Relaxed surfaces of Si3N3Sb (P63mc)

Miller indices refer to the conventional cell with roughly a = 7.1 Å, c = 4.7 Å. A slab's termination, or an adsorbate's site, needn't be the most stable one. Unless it was free, the lattice is the bulk crystal's, which may come from another functional.

A (10-10) slab (12 N, 4 Sb and 12 Si atoms), relaxed in r2SCAN:
28
Lattice="4.7953 0 0 0 7.0951 0 0 0 24.5209" pbc="T T F"
Sb 3.073 3.548 6.804
Si 0.009 0 7.514
N 3.065 0 7.581
Si 2.413 1.522 8.286
Si 2.413 5.573 8.286
N 0.662 1.389 8.389
N 0.662 5.706 8.389
N 3.059 1.361 9.939
N 3.059 5.734 9.939
Si 4.788 1.489 10.03
Si 4.788 5.606 10.03
N 0.658 0 10.728
Si 2.393 0 10.855
Sb 1.029 3.548 11.265
Sb 3.426 0 13.256
Si 4.791 3.548 13.666
N 3.056 3.548 13.793
Si 2.39 2.058 14.491
Si 2.39 5.037 14.491
N 0.662 2.186 14.582
N 0.662 4.909 14.582
N 3.059 2.158 16.131
N 3.059 4.937 16.131
Si 0.015 2.026 16.235
Si 0.015 5.069 16.235
N 0.667 3.548 16.94
Si 2.407 3.548 17.007
Sb 0.675 0 17.717

A (21-30) slab (30 N, 10 Sb and 30 Si atoms), relaxed in r2SCAN:
70
Lattice="4.7953 0 0 0 18.7719 0 0 0 26.7913" pbc="T T F"
Si 0.069 0.717 6.983
N 3.068 0.583 7.311
N 0.685 17.695 7.588
Sb 3.105 4.125 7.654
Si 2.333 17.918 7.764
N 0.676 1.584 8.53
Si 2.407 1.774 8.497
Si 0.05 17.037 9.126
N 3.086 17.219 9.122
Sb 0.627 14.497 9.317
Si 0.007 7.243 9.474
N 3.069 7.245 9.508
Si 2.419 5.571 9.689
N 0.665 5.654 9.831
N 3.079 1.04 9.993
Sb 3.034 10.9 9.971
Si 0.019 1.119 10.072
N 0.688 18.252 10.267
Si 2.412 18.24 10.468
N 0.666 8.294 10.716
Si 2.421 8.461 10.674
N 3.062 5.186 11.296
Si 4.788 5.021 11.361
Si 0.002 13.968 11.766
Sb 1.02 2.683 11.924
N 3.046 13.935 11.9
Si 2.399 12.284 12.081
N 3.064 7.755 12.179
N 0.649 12.365 12.199
Si 4.791 7.853 12.308
N 0.661 6.223 12.482
Si 2.394 6.168 12.611
Sb 3.461 17.417 12.68
N 0.656 14.943 13.106
Si 2.387 15.071 13.079
Si 4.785 11.746 13.713
N 3.054 11.874 13.686
Sb 1.064 9.4 14.111
Si 4.792 1.877 14.181
N 3.059 1.822 14.309
Si 2.393 0.192 14.483
N 0.666 0.29 14.612
N 3.047 14.452 14.593
Si 0.001 14.533 14.711
Sb 3.418 5.362 14.867
N 0.648 12.882 14.891
Si 2.399 12.849 15.025
Si 2.39 3.024 15.43
N 0.664 2.859 15.495
Si 0.023 18.356 16.117
N 3.063 18.523 16.076
Si 0.015 8.577 16.323
N 3.086 8.565 16.525
Si 2.416 6.926 16.72
N 0.681 7.005 16.798
Sb 0.637 15.917 16.82
N 3.063 2.392 16.96
Si 0.022 2.474 17.103
N 0.671 0.8 17.284
Si 2.404 0.802 17.318
Sb 3.024 12.32 17.474
N 0.688 9.598 17.669
Si 2.448 9.78 17.665
Si 0.01 6.271 18.294
N 3.074 6.461 18.262
Si 4.731 8.899 19.027
Sb 0.707 3.92 19.137
N 3.083 9.122 19.203
N 0.67 7.463 19.48
Si 2.467 7.328 19.808

A (11-20) slab (18 N, 6 Sb and 18 Si atoms), relaxed in r2SCAN:
42
Lattice="4.7953 0 0 0 12.2891 0 0 0 24.3278" pbc="T T F"
Si 0.04 0.836 7.184
Si 2.437 11.453 7.184
N 3.085 0.81 7.281
N 0.687 11.48 7.281
Sb 3.045 4.317 8.353
Sb 0.647 7.972 8.353
N 0.68 1.603 8.644
Si 2.427 1.786 8.64
Si 0.03 10.503 8.64
N 3.077 10.686 8.644
N 3.078 0.787 9.965
N 0.681 11.502 9.965
Si 0.011 0.849 10.105
Si 2.409 11.44 10.105
Si 2.398 5.29 10.668
Si 0.001 6.999 10.668
N 0.648 5.342 10.794
N 3.045 6.947 10.794
Sb 1.04 2.054 12.164
Si 4.783 4.443 12.164
N 3.053 4.586 12.164
N 0.655 7.703 12.164
Si 2.385 7.846 12.164
Sb 3.438 10.235 12.164
N 0.648 5.342 13.534
N 3.045 6.947 13.534
Si 2.398 5.29 13.66
Si 0.001 6.999 13.66
Si 0.011 0.849 14.223
Si 2.409 11.44 14.223
N 3.078 0.787 14.363
N 0.681 11.502 14.363
N 0.68 1.603 15.684
Si 2.427 1.786 15.688
Si 0.03 10.503 15.688
N 3.077 10.686 15.684
Sb 3.045 4.317 15.975
Sb 0.647 7.972 15.975
N 3.085 0.81 17.046
N 0.687 11.48 17.046
Si 0.04 0.836 17.144
Si 2.437 11.453 17.144

A (10-10) slab (18 N, 6 Sb and 18 Si atoms), relaxed in r2SCAN with the first 14 atoms held:
42
Lattice="4.7953 0 0 0 7.0951 0 0 0 30.6654" pbc="T T F"
Sb 3.395 0 13.285
Si 4.772 3.548 13.628
N 3.038 3.548 13.761
Si 2.375 2.071 14.48
N 0.64 2.187 14.547
N 0.64 4.908 14.547
Si 2.375 5.024 14.48
N 3.038 2.187 16.118
N 3.038 4.908 16.118
Si 4.772 2.071 16.185
Si 4.772 5.024 16.185
N 0.64 3.548 16.904
Si 2.375 3.548 17.037
Sb 0.997 0 17.381
Sb 3.066 3.548 6.814
Si 0.003 0 7.518
N 3.059 0 7.587
Si 2.406 1.521 8.294
Si 2.406 5.574 8.294
N 0.655 1.388 8.393
N 0.655 5.707 8.393
N 3.052 1.36 9.948
N 3.052 5.736 9.948
Si 4.781 1.486 10.033
Si 4.781 5.609 10.033
N 0.652 0 10.734
Si 2.386 0 10.868
Sb 1.022 3.548 11.245
Sb 3.42 3.548 19.42
Si 4.784 0 19.798
N 3.05 0 19.931
Si 2.383 1.486 20.633
Si 2.383 5.609 20.633
N 0.655 1.36 20.718
N 0.655 5.736 20.718
N 3.052 1.388 22.273
N 3.052 5.707 22.273
Si 0.008 1.521 22.372
Si 0.008 5.574 22.372
N 0.661 0 23.078
Si 2.4 0 23.148
Sb 0.668 3.548 23.852
